Relaxed surfaces of CdI (R3m)

Miller indices refer to the conventional cell with roughly a = 4.3 Å, c = 28.4 Å. A slab's termination, or an adsorbate's site, needn't be the most stable one. Unless it was free, the lattice is the bulk crystal's, which may come from another functional.

A (0001) slab (4 Cd and 4 I atoms), relaxed in r2SCAN+rVV10 with the first 4 atoms held:
8
Lattice="4.2544 0 0 -2.1272 3.6844 0 0 0 29.7773" pbc="T T F"
Cd 0 2.456 11.5
I 0 0 13.156
I 0 2.456 16.621
Cd 2.127 1.228 18.276
I 0 0 7.19
Cd 0 2.456 8.845
Cd 2.127 1.228 20.931
I 0 2.456 22.587

A (11-20) slab (14 Cd and 14 I atoms), relaxed in r2SCAN+rVV10:
28
Lattice="7.3688 0 0 2.4563 9.4311 0 0 0 27.1431" pbc="T T F"
I 4.849 2.978 7.033
I 7.36 6.439 7.048
Cd 6.985 1.329 7.789
Cd 9.467 8.124 7.796
Cd 3.682 1.334 9.165
Cd 6.176 8.096 9.164
I 1.299 3.083 9.341
I 3.786 6.356 9.335
I 4.997 2.897 11.399
I 7.461 6.542 11.408
Cd 7.512 1.327 11.478
Cd 2.618 8.095 11.477
Cd 3.74 1.337 13.572
I 1.307 3.04 13.572
I 3.796 6.394 13.572
Cd 6.215 8.12 13.572
Cd 7.512 1.327 15.665
I 4.997 2.897 15.745
I 7.461 6.542 15.735
Cd 2.618 8.095 15.666
I 1.299 3.083 17.802
I 3.786 6.356 17.808
Cd 3.682 1.334 17.978
Cd 6.176 8.096 17.979
Cd 9.467 8.124 19.347
Cd 6.985 1.329 19.355
I 4.849 2.978 20.11
I 7.36 6.439 20.095

A (11-26) slab (14 Cd and 14 I atoms), relaxed in r2SCAN+rVV10 with the first 12 atoms held:
28
Lattice="7.3688 0 0 2.4563 10.3463 0 0 0 28.4675" pbc="T T F"
I 1.228 0.096 11.582
Cd 2.456 5.637 11.749
Cd 2.456 8.058 12.84
I 3.684 3.254 13.007
I 7.369 9.567 13.521
Cd 6.141 4.763 13.688
Cd 6.141 7.183 14.78
I 7.369 2.379 14.946
I 3.684 8.692 15.46
Cd 2.456 3.888 15.627
Cd 2.456 6.308 16.719
I 3.684 1.504 16.885
I 7.227 5.82 7.083
Cd 1.994 7.102 8.356
I 3.678 4.889 9.106
Cd 9.376 9.508 9.421
I 4.806 0.988 9.553
Cd 6.099 6.514 9.706
Cd 6.135 8.941 10.833
I 7.365 4.156 11.06
I 7.363 7.788 17.401
Cd 6.138 2.998 17.635
Cd 6.112 5.421 18.764
I 7.253 0.611 18.93
Cd 2 2.435 19.047
I 3.707 7.059 19.353
Cd 2.016 4.848 20.101
I 7.254 6.133 21.377

A (11-23) slab (14 Cd and 14 I atoms), relaxed in r2SCAN+rVV10 with the first 10 atoms held:
28
Lattice="7.3688 0 0 -1.2281 9.668 0 0 0 28.1431" pbc="T T F"
Cd 2.456 6.969 11.704
Cd 2.456 9.559 12.289
I 1.228 1.506 12.653
I 3.684 4.886 13.415
Cd 6.141 6.501 13.779
Cd 6.141 9.091 14.364
I 4.913 1.038 14.728
I 0 4.418 15.49
Cd 2.456 6.033 15.854
Cd 2.456 8.623 16.439
I -0.159 6.364 7.06
Cd 1.985 7.808 8.135
I 1.098 2.501 8.418
Cd 3.222 0.708 8.719
I 3.676 5.749 9.241
Cd 6.063 7.487 9.52
Cd -0.042 0.418 10.137
I 4.91 2.067 10.636
I -0.019 5.425 11.308
I 1.205 0.5 16.837
I 3.676 3.847 17.499
Cd 6.09 5.506 18.008
Cd 6.08 8.107 18.626
I 4.9 0.16 18.902
Cd 2.008 5.193 19.43
I -0.136 3.422 19.722
Cd 1.999 7.758 20.015
I -0.124 9.235 21.079
